Relaxed structures from a DFT study of interstitial Lu in Al3Lu (Pm-3m)

They can include metastable forms and reference structures, such as a clean host or a free molecule. Learned potentials proposed many of the starting structures, and made any amorphous part.

A periodic cell (Al96Lu33), relaxed in r2SCAN:
129
Lattice="8.3198 8.3198 8.3198 8.3198 -8.3198 -8.3198 -8.3198 8.3198 -8.3198" pbc="T T T"
Al 2.079 -2.079 -12.479
Lu -0.004 0.01 -12.472
Al -2.075 2.081 -12.479
Al 2.06 2.096 -12.48
Lu 4.129 0.088 -12.394
Al 4.092 -2.079 -10.374
Al 2.06 0.002 -10.386
Al 0 2.105 -10.376
Al 4.161 2.103 -10.379
Al -2.059 4.136 -10.421
Al 2.074 4.128 -10.417
Al 2.166 6.241 -8.67
Al -2.179 6.241 -8.618
Al 2.074 2.064 -8.354
Al 6.245 -6.239 -8.322
Lu 4.161 -4.15 -8.319
Lu 8.318 -4.161 -8.304
Al 6.242 -2.079 -8.324
Lu 4.161 -0.008 -8.319
Lu 8.318 0.003 -8.304
Al -2.059 2.061 -8.345
Al 6.245 2.081 -8.322
Lu 4.18 4.156 -8.325
Al -6.241 6.241 -8.323
Al 6.259 6.241 -8.322
Lu 0.021 4.25 -8.232
Lu 0.021 8.232 -8.232
Al 8.324 -6.241 -6.241
Al 6.242 -4.136 -6.241
Al 10.392 -4.129 -6.241
Al 4.16 -2.079 -6.241
Al 8.32 -2.079 -6.241
Al 2.083 0.013 -6.241
Al 6.242 -0.022 -6.241
Al 10.392 -0.029 -6.241
Al -0.015 2.036 -6.241
Al 4.229 2.048 -6.241
Al 8.324 2.083 -6.241
Al 2.166 3.811 -6.241
Al -2.179 3.864 -6.241
Al 6.259 4.16 -6.241
Lu -4.029 6.241 -6.241
Al -1.126 6.241 -6.241
Al 1.328 6.241 -6.241
Al 4.227 6.241 -6.241
Al 8.339 6.241 -6.241
Al -6.241 8.323 -6.241
Al 6.259 8.322 -6.241
Al -2.179 8.618 -6.241
Al 2.166 8.671 -6.241
Lu 4.161 -4.15 -4.163
Lu 8.318 -4.161 -4.178
Al 6.242 -2.079 -4.157
Lu 4.161 -0.008 -4.163
Lu 8.318 0.003 -4.178
Al 6.245 2.081 -4.16
Al 10.38 2.066 -4.16
Lu 0.021 4.25 -4.25
Lu 4.18 4.156 -4.156
Lu 8.316 4.152 -4.152
Al 6.259 6.241 -4.16
Lu 0.021 8.232 -4.25
Lu 4.18 8.325 -4.156
Al 10.403 -2.079 -4.148
Al -2.059 2.061 -4.136
Al 2.074 2.064 -4.128
Lu 12.449 4.074 -4.074
Al -2.059 10.421 -4.136
Al 2.074 10.417 -4.128
Al -2.179 6.241 -3.864
Al 2.166 6.241 -3.811
Al 4.092 -2.079 -2.107
Al 8.305 -2.079 -2.125
Al 12.549 -2.079 -2.114
Al 2.06 0.002 -2.096
Al 6.261 0.025 -2.101
Al 10.394 0.034 -2.097
Al 0 2.105 -2.105
Al 4.161 2.103 -2.103
Al 8.32 2.057 -2.056
Al 12.48 2.059 -2.059
Al -2.059 4.136 -2.061
Al 2.074 4.128 -2.064
Al 6.245 4.16 -2.081
Al 10.38 4.16 -2.066
Al 8.324 6.241 -2.083
Al -2.059 8.345 -2.061
Al 6.245 8.322 -2.081
Al 2.074 8.354 -2.064
Al 0 10.376 -2.105
Al 4.161 10.379 -2.103
Al -2.075 12.479 -2.081
Al 2.06 12.48 -2.096
Al -0.015 6.241 -2.037
Al 4.229 6.241 -2.048
Lu 4.129 0.088 -0.088
Lu 4.129 12.394 -0.088
Lu -0.004 0.01 -0.01
Lu 12.5 0.006 -0.006
Al 2.06 2.096 -0.002
Al 6.261 2.101 -0.026
Al 10.394 2.098 -0.034
Lu 4.161 4.163 0.008
Lu 8.318 4.178 -0.003
Al 2.083 6.241 -0.013
Al 6.242 6.241 0.022
Al 10.392 6.241 0.029
Lu 4.161 8.319 0.008
Lu 8.318 8.304 -0.003
Al 2.06 10.386 -0.002
Lu -0.004 12.472 -0.01
Al 4.092 2.107 2.079
Al 8.305 2.125 2.079
Al 12.549 2.114 2.079
Al 10.403 4.148 2.079
Al 6.242 4.157 2.079
Al 4.16 6.241 2.079
Al 8.32 6.241 2.079
Al 6.242 8.324 2.079
Al 4.092 10.374 2.079
Al 2.079 12.479 2.079
Al 6.242 6.241 4.136
Al 10.392 6.241 4.129
Lu 4.161 4.163 4.15
Lu 8.318 4.178 4.161
Lu 4.161 8.319 4.15
Lu 8.318 8.304 4.161
Al 8.324 6.241 6.241
Al 6.245 8.322 6.239

A periodic cell (Al96Lu33), relaxed in r2SCAN:
129
Lattice="8.3198 8.3198 8.3198 8.3198 -8.3198 -8.3198 -8.3198 8.3198 -8.3198" pbc="T T T"
Al 2.006 0.088 -14.561
Al 2.092 2.067 -12.469
Al -2.081 4.072 -10.473
Al 2.092 0.011 -10.413
Al 0.01 2.093 -10.388
Al 4.148 2.067 -10.413
Al 2.066 4.148 -10.388
Al 6.239 -4.246 -10.328
Al 4.073 -2.08 -10.328
Al 6.239 0.086 -10.328
Al -2.081 6.24 -8.941
Al 2.151 6.24 -8.407
Lu 8.331 -4.172 -8.295
Al 2.078 -2.08 -8.309
Al 6.239 -2.08 -8.34
Lu 4.147 0.012 -8.295
Lu 8.331 0.012 -8.295
Al 2.066 2.093 -8.332
Al 6.239 2.08 -8.309
Lu 4.185 4.148 -8.333
Lu 8.293 4.148 -8.333
Lu -4.109 4.213 -8.268
Lu -0.054 4.212 -8.268
Al 6.239 6.24 -8.291
Lu -4.109 8.267 -8.268
Lu -0.054 8.267 -8.269
Al 8.307 -6.239 -6.241
Al 6.239 -4.131 -6.241
Al 4.188 -2.08 -6.241
Al 8.289 -2.08 -6.241
Al 2.079 -0.012 -6.241
Al 6.239 -0.03 -6.241
Al 0.086 2.008 -6.241
Al 4.17 2.08 -6.241
Al 8.307 2.079 -6.241
Al -2.081 3.541 -6.241
Al 2.151 4.074 -6.241
Al 10.326 4.072 -6.241
Al 6.239 4.189 -6.241
Al -4.782 6.24 -6.24
Lu -2.084 6.239 -6.243
Al 0.615 6.24 -6.24
Al 4.14 6.24 -6.241
Al 8.339 6.24 -6.241
Al 6.239 8.29 -6.241
Al 2.151 8.406 -6.241
Al -2.081 8.938 -6.24
Lu 8.331 -4.172 -4.187
Al 2.078 -2.08 -4.172
Al 10.399 -2.08 -4.172
Lu 4.147 0.012 -4.187
Lu 8.331 0.012 -4.186
Al 6.239 2.081 -4.172
Lu -4.109 4.212 -4.214
Lu -0.054 4.212 -4.213
Al 6.239 6.24 -4.19
Lu -4.109 8.267 -4.213
Lu -0.053 8.267 -4.213
Al 6.239 10.399 -4.172
Lu 12.467 -4.135 -4.148
Al 6.239 -2.08 -4.141
Lu 12.466 -0.026 -4.149
Al 2.066 2.093 -4.149
Al 10.411 2.092 -4.149
Lu 4.185 4.148 -4.149
Lu 8.293 4.148 -4.148
Al 2.151 6.239 -4.075
Al 10.326 6.24 -4.073
Lu 4.184 8.332 -4.149
Lu 8.293 8.332 -4.148
Al 2.066 10.387 -4.149
Al -2.081 10.472 -4.073
Al -2.081 6.24 -3.544
Al 4.071 -2.08 -2.154
Al 8.406 -2.08 -2.153
Al 6.238 0.087 -2.154
Al 12.49 -2.08 -2.081
Al 2.092 0.012 -2.068
Al 10.386 0.011 -2.068
Al 0.01 2.093 -2.094
Al 4.147 2.067 -2.068
Al 8.33 2.067 -2.068
Al 12.467 2.093 -2.094
Al 2.066 4.148 -2.094
Al 10.412 4.148 -2.094
Al 6.239 4.171 -2.082
Al 4.17 6.239 -2.081
Al 8.307 6.24 -2.08
Al 2.066 8.331 -2.094
Al 6.239 8.309 -2.081
Al 0.01 10.387 -2.093
Al 4.147 10.412 -2.068
Al -2.081 12.491 -2.08
Al 2.092 12.468 -2.068
Al 0.085 6.239 -2.009
Al 6.239 2.152 -0.088
Al 6.239 10.327 -0.088
Al 2.006 14.56 -0.088
Lu 12.504 0.012 -0.013
Lu 16.613 0.012 -0.013
Al 2.092 2.067 -0.012
Al 10.386 2.067 -0.012
Al 14.559 2.079 0.011
Lu 12.466 4.147 0.025
Lu 4.147 4.185 -0.013
Lu 8.331 4.185 -0.013
Al 2.079 6.239 0.01
Al 6.239 6.239 0.029
Lu 4.146 8.293 -0.013
Lu 8.331 8.294 -0.013
Al 2.092 10.412 -0.012
Al 12.49 2.08 2.079
Al 4.072 2.152 2.079
Al 8.406 2.152 2.079
Al 6.239 4.14 2.079
Al 2.078 4.171 2.079
Al 10.399 4.171 2.079
Al 4.189 6.239 2.079
Al 8.289 6.24 2.079
Al 2.078 8.308 2.079
Al 6.239 8.339 2.079
Al 4.071 10.327 2.079
Lu 12.466 4.147 4.134
Al 6.239 6.24 4.129
Lu 8.331 4.185 4.171
Lu 8.331 8.294 4.171
Al 6.239 10.327 4.246
Al 8.307 6.24 6.238
Al 6.239 8.308 6.24

A periodic cell (Al96Lu33), relaxed in r2SCAN:
129
Lattice="8.3198 8.3198 8.3198 8.3198 -8.3198 -8.3198 -8.3198 8.3198 -8.3198" pbc="T T T"
Al 0.015 2.063 -14.55
Al 2.089 -2.081 -12.898
Al 2.086 2.128 -12.558
Al -2.061 2.066 -12.492
Lu -4.138 4.15 -12.456
Lu 0.035 -0.034 -12.433
Lu 4.15 0.021 -12.375
Al 4.659 -2.081 -10.391
Al 2.088 0.514 -10.404
Al -0.056 2.13 -10.4
Al 4.243 2.142 -10.382
Al 2.094 4.136 -10.401
Al -2.049 4.158 -10.427
Al -4.171 6.239 -10.392
Al 4.158 6.239 -10.395
Al -2.042 6.239 -8.476
Lu 4.124 -4.112 -8.354
Lu 0.068 -0.061 -8.366
Lu 4.124 -0.049 -8.354
Al 6.24 -6.23 -8.307
Al -2.035 2.041 -8.319
Al 6.24 2.069 -8.307
Lu 0.008 4.174 -8.314
Lu 4.182 4.18 -8.307
Al -6.219 6.239 -8.312
Al 2.092 6.239 -8.338
Al 6.254 6.239 -8.328
Lu 0.008 8.304 -8.314
Lu 4.182 8.299 -8.307
Al 6.309 -2.081 -8.247
Al 2.093 2.133 -8.25
Al 2.104 -2.081 -7.733
Lu -3.963 6.239 -6.315
Al 8.294 6.239 -6.281
Al -6.206 8.345 -6.287
Al 6.242 -4.169 -6.248
Al 4.268 -2.081 -6.172
Al 8.339 -2.081 -6.239
Al 6.242 0.008 -6.248
Al 2.096 0.081 -6.174
Al 0.012 2.054 -6.25
Al 4.178 2.073 -6.249
Al 8.335 2.096 -6.23
Al -2.053 4.034 -6.221
Al 2.091 4.168 -6.24
Al 6.263 4.152 -6.229
Al -0.03 6.239 -6.241
Al 4.159 6.239 -6.241
Al 2.091 8.311 -6.241
Al 6.263 8.326 -6.229
Al -2.053 8.444 -6.221
Al -4.15 10.384 -6.228
Lu 8.331 -4.148 -4.18
Al 2.091 -2.081 -4.186
Al 10.417 -2.081 -4.152
Lu 8.331 -0.013 -4.18
Al 10.406 2.03 -4.239
Al 6.259 2.092 -4.172
Lu 0.043 4.143 -4.163
Lu 4.15 4.153 -4.174
Al 6.194 6.239 -4.235
Lu 0.043 8.335 -4.163
Lu 4.15 8.325 -4.174
Al 6.265 -2.08 -4.146
Lu 0.006 0.003 -4.135
Lu 4.182 0.008 -4.136
Al -2.061 2.069 -4.15
Al 2.094 2.081 -4.144
Lu 12.469 4.137 -4.055
Lu 8.354 4.192 -4.113
Al -1.99 6.239 -4.141
Al 2.092 6.239 -4.141
Al -2.061 10.409 -4.15
Al 2.094 10.397 -4.144
Lu 0.006 12.476 -4.135
Al 8.358 -2.081 -2.096
Al 2.082 -0.014 -2.083
Al 6.271 0 -2.107
Al 10.414 0.023 -2.081
Al 8.264 2.029 -2.08
Al 12.563 2.017 -2.062
Al 0.025 2.078 -2.075
Al 4.159 2.102 -2.099
Al 10.408 3.645 -2.084
Al -2.002 4.104 -2.062
Al 6.191 4.093 -2.08
Al 2.094 4.173 -2.078
Al 0.003 6.239 -2.069
Al 4.193 6.239 -2.083
Al 7.797 6.239 -2.087
Al 2.094 8.305 -2.078
Al -2.002 8.375 -2.062
Al 6.191 8.385 -2.08
Al 0.025 10.401 -2.075
Al 4.159 10.376 -2.099
Al -2.068 12.499 -2.075
Al 2.082 12.493 -2.083
Al 0.035 14.559 -2.074
Al 10.38 6.239 -1.972
Lu 4.194 0.084 -0.087
Lu 4.194 12.394 -0.087
Lu -0.004 0.01 -0.016
Al 2.082 2.083 -0.002
Al 6.284 2.118 0.001
Lu 0.033 4.148 0.017
Lu 4.152 4.149 0.016
Lu 8.388 4.22 -0.046
Al 2.095 6.239 -0.008
Lu 0.033 8.33 0.017
Lu 4.152 8.33 0.016
Al 2.082 10.395 -0.002
Lu -0.004 12.468 -0.016
Al 10.413 2.025 0.07
Al 6.195 6.239 0.072
Al 2.114 12.454 2.032
Al 8.331 2.104 2.07
Al 12.498 2.085 2.071
Al 10.415 4.077 2.146
Al 2.092 4.179 2.08
Al 6.271 4.155 2.072
Al 4.169 6.239 2.083
Al 8.248 6.239 2.143
Al 2.092 8.299 2.08
Al 6.271 8.323 2.072
Al 4.17 10.414 2.092
Lu 4.181 4.177 4.149
Lu 4.181 8.302 4.149
Al 6.25 6.239 4.178
Al 6.252 8.299 6.244

A periodic cell (Al96Lu33), relaxed in r2SCAN:
129
Lattice="8.3198 8.3198 8.3198 8.3198 -8.3198 -8.3198 -8.3198 8.3198 -8.3198" pbc="T T T"
Al 2.053 0.01 -14.58
Lu -0.013 0.012 -12.475
Al -2.085 2.088 -12.487
Al 1.964 2.192 -12.481
Lu 3.929 0.293 -12.411
Al 4.241 -2.08 -10.608
Al 2.012 0.013 -10.355
Al -0.024 2.096 -10.394
Al -2.073 4.159 -10.399
Al 2.056 4.196 -10.39
Al 6.239 4.179 -10.383
Al -4.172 6.241 -10.389
Al -0.003 6.241 -10.384
Al 4.147 6.241 -10.39
Al 6.252 -4.389 -10.306
Al 6.253 0.23 -10.307
Al 4.118 2.169 -10.338
Lu 4.148 -4.145 -8.357
Al 6.242 -2.079 -8.412
Lu 4.148 -0.013 -8.358
Al -2.089 6.241 -8.372
Al 2.074 2.084 -8.316
Al 6.234 2.115 -8.274
Lu 0.002 4.168 -8.296
Lu 4.157 4.181 -8.306
Lu 8.314 4.175 -8.309
Al -6.215 6.241 -8.28
Al 2.073 6.241 -8.306
Al 6.242 6.241 -8.32
Lu 0.002 8.314 -8.297
Lu 4.158 8.3 -8.306
Lu 8.314 8.307 -8.309
Al 6.233 -4.155 -6.269
Al 4.16 -2.079 -6.275
Al 8.312 -2.079 -6.267
Al 6.232 -0.003 -6.269
Al 0.042 2.023 -6.262
Al -2.098 3.865 -6.322
Al 2.116 4.149 -6.267
Al 10.372 4.152 -6.261
Al 2.116 8.334 -6.267
Al -2.096 8.616 -6.32
Al 8.305 -6.226 -6.242
Al 10.379 -4.12 -6.245
Al 2.095 -0.031 -6.247
Al 10.378 -0.039 -6.246
Al 4.17 2.072 -6.248
Al 8.304 2.068 -6.242
Al 6.239 4.161 -6.23
Al 4.172 6.241 -6.236
Al 8.322 6.241 -6.234
Al 6.239 8.32 -6.23
Al -0.161 6.242 -6.078
Lu -3.957 6.24 -6.049
Lu 12.468 -4.151 -4.156
Lu 4.185 -4.13 -4.168
Lu 8.283 -4.127 -4.168
Al 2.09 -2.079 -4.169
Al 6.238 -2.079 -4.17
Al 10.385 -2.079 -4.16
Lu 4.184 -0.028 -4.168
Lu 8.283 -0.032 -4.168
Lu 12.467 -0.007 -4.156
Al 2.169 1.988 -4.158
Al 10.282 1.968 -4.162
Al 6.234 2.073 -4.167
Lu 8.307 4.15 -4.155
Lu 4.156 4.158 -4.161
Al -2.086 5.086 -4.167
Al 2.079 6.242 -4.157
Al 6.237 6.241 -4.155
Al -2.077 7.389 -4.167
Lu 4.157 8.324 -4.161
Al -2.06 10.448 -4.151
Al 2.17 10.494 -4.158
Lu 12.243 3.866 -4.091
Lu 0.244 3.954 -4.138
Al 10.39 6.241 -4.123
Lu 0.245 8.532 -4.138
Al -0.092 6.242 -2.218
Al 2.087 -0.034 -2.078
Al 6.247 0.003 -2.079
Al 10.376 -0.035 -2.07
Al 14.559 -0.016 -2.063
Al 4.176 2.084 -2.093
Al 8.296 2.066 -2.074
Al 6.236 4.168 -2.087
Al 4.172 6.241 -2.081
Al 8.306 6.241 -2.074
Al 6.237 8.313 -2.087
Al 4.177 10.397 -2.093
Al 2.087 12.517 -2.078
Al 0.009 14.561 -2.069
Al 0.042 2.018 -2.041
Al 12.437 1.993 -2.017
Al 10.331 4.149 -2.034
Al 2.128 4.157 -2.041
Al 2.129 8.325 -2.041
Al 0.042 10.465 -2.04
Lu 4.157 0.056 -0.04
Al 14.554 2.047 0.046
Al 2.07 2.089 0.007
Al 6.249 2.125 -0.043
Al 10.394 2.078 0.004
Lu 0.004 4.167 -0.019
Lu 4.164 4.176 -0.001
Lu 8.309 4.176 0.004
Al 2.079 6.241 -0.01
Al 6.236 6.241 0.008
Al 10.385 6.241 -0.016
Lu 0.004 8.315 -0.019
Lu 4.164 8.306 -0.001
Lu 8.309 8.306 0.004
Al 2.07 10.393 0.007
Al 6.249 10.357 -0.043
Lu 4.157 12.426 -0.041
Al 4.102 2.15 2.047
Al 4.101 10.331 2.047
Al 8.362 2.139 2.057
Al 12.491 2.09 2.072
Al 6.242 4.175 2.078
Al 10.415 4.194 2.073
Al 4.155 6.241 2.08
Al 8.319 6.241 2.081
Al 6.242 8.307 2.078
Lu 8.331 4.176 4.165
Al 6.237 6.241 4.164
Lu 8.331 8.306 4.165
Al 6.26 10.355 4.169

A periodic cell (Al96Lu33), relaxed in r2SCAN:
129
Lattice="8.3198 8.3198 8.3198 8.3198 -8.3198 -8.3198 -8.3198 8.3198 -8.3198" pbc="T T T"
Al 2.047 0.126 -14.547
Al 2.054 2.091 -12.476
Lu -0.012 4.157 -12.462
Lu 4.164 0.022 -12.382
Al 6.226 -4.674 -10.411
Al 3.654 -2.08 -10.397
Al 1.996 0.056 -10.389
Al 6.226 0.515 -10.411
Al -0.031 2.082 -10.402
Al 4.07 2.143 -10.389
Al 6.22 4.136 -10.408
Al -2.088 4.173 -10.41
Al 2.062 4.18 -10.402
Al 6.253 -2.08 -10.3
Lu 4.189 -4.112 -8.361
Lu 8.246 -4.1 -8.373
Lu 8.246 -0.06 -8.373
Lu 4.189 -0.048 -8.361
Al 2.074 2.069 -8.314
Al 6.221 2.134 -8.256
Lu -0.002 4.149 -8.342
Lu 4.132 4.18 -8.313
Lu 8.305 4.175 -8.321
Al -2.108 6.24 -8.319
Al 2.059 6.24 -8.335
Al 6.222 6.24 -8.344
Lu 4.132 8.299 -8.313
Lu 8.305 8.305 -8.321
Al 6.21 -2.08 -7.74
Al 8.302 -6.215 -6.256
Al 10.362 -4.164 -6.255
Al 2.071 0.008 -6.255
Al 10.362 0.004 -6.255
Al 4.136 2.074 -6.255
Al 8.302 2.055 -6.256
Al -2.12 4.135 -6.294
Lu -4.365 6.24 -6.322
Al 0.019 6.24 -6.288
Al -2.12 8.345 -6.294
Al 6.218 -4.242 -6.181
Al 4.045 -2.08 -6.179
Al 8.385 -2.08 -6.184
Al 6.218 0.082 -6.181
Al -0.022 2.097 -6.237
Al 10.366 4.034 -6.227
Al 2.051 4.153 -6.236
Al 6.222 4.168 -6.247
Al 4.154 6.24 -6.248
Al 8.343 6.24 -6.247
Al 2.051 8.327 -6.236
Al 6.222 8.311 -6.247
Al -4.176 10.385 -6.234
Al -0.022 10.383 -6.237
Al -2.095 6.24 -4.586
Lu 12.453 -4.142 -4.177
Al 6.222 -2.08 -4.193
Lu 12.453 -0.018 -4.177
Al 2.055 2.093 -4.179
Al 6.22 2.082 -4.151
Al 10.374 2.069 -4.156
Lu 8.271 4.144 -4.169
Lu 4.164 4.154 -4.181
Al 2.119 6.24 -4.241
Lu 4.164 8.326 -4.181
Lu 8.271 8.336 -4.169
Al -2.093 10.449 -4.245
Al 2.055 10.386 -4.179
Al 6.22 10.398 -4.151
Al 10.383 -2.08 -4.149
Lu 4.131 0.009 -4.143
Lu 8.308 0.003 -4.142
Lu 12.484 4.138 -4.062
Lu -0.041 4.193 -4.12
Al 6.221 6.24 -4.148
Al 10.303 6.24 -4.148
Lu -0.041 8.286 -4.12
Lu 4.132 12.471 -4.143
Al 4.165 -2.08 -2.08
Al 8.279 -2.08 -2.08
Al 12.476 -2.08 -2.082
Al 2.042 0.001 -2.114
Al 6.232 -0.013 -2.09
Al 10.381 -0.02 -2.082
Al 14.54 0.024 -2.088
Al 0.05 2.03 -2.087
Al 12.39 2.017 -2.069
Al 4.155 2.103 -2.106
Al 8.289 2.078 -2.082
Al 2.123 4.094 -2.087
Al 10.316 4.104 -2.069
Al 6.22 4.174 -2.084
Al 0.517 6.24 -2.093
Al 4.12 6.24 -2.089
Al 8.31 6.24 -2.075
Al 6.22 8.306 -2.084
Al 2.122 8.386 -2.087
Al 4.155 10.377 -2.106
Al 0.05 10.45 -2.086
Al 2.042 12.478 -2.114
Al 2.036 14.56 -0.165
Lu 4.12 0.085 -0.094
Lu 4.12 12.395 -0.094
Lu 8.318 0.011 -0.023
Al 2.029 2.119 -0.005
Al 6.231 2.084 -0.009
Al 10.393 2.091 0.006
Lu 4.162 4.149 0.009
Lu 8.281 4.149 0.01
Al 6.218 6.24 -0.015
Lu 4.162 8.33 0.009
Lu 8.281 8.331 0.01
Al 2.029 10.361 -0.005
Al 6.231 10.396 -0.009
Al 14.54 2.026 0.063
Al 2.119 6.24 0.065
Al 10.324 6.24 0.067
Al 12.456 2.086 2.064
Al 6.222 4.18 2.073
Al 10.391 4.152 2.065
Al 4.145 6.24 2.076
Al 8.294 6.24 2.075
Al 6.222 8.3 2.073
Al 4.144 10.414 2.086
Lu 8.302 4.172 4.133
Lu 8.302 8.308 4.133
Al 6.227 10.351 4.075
Al 6.216 6.24 4.161
Al 10.368 6.24 4.167
Al 8.276 6.24 6.217
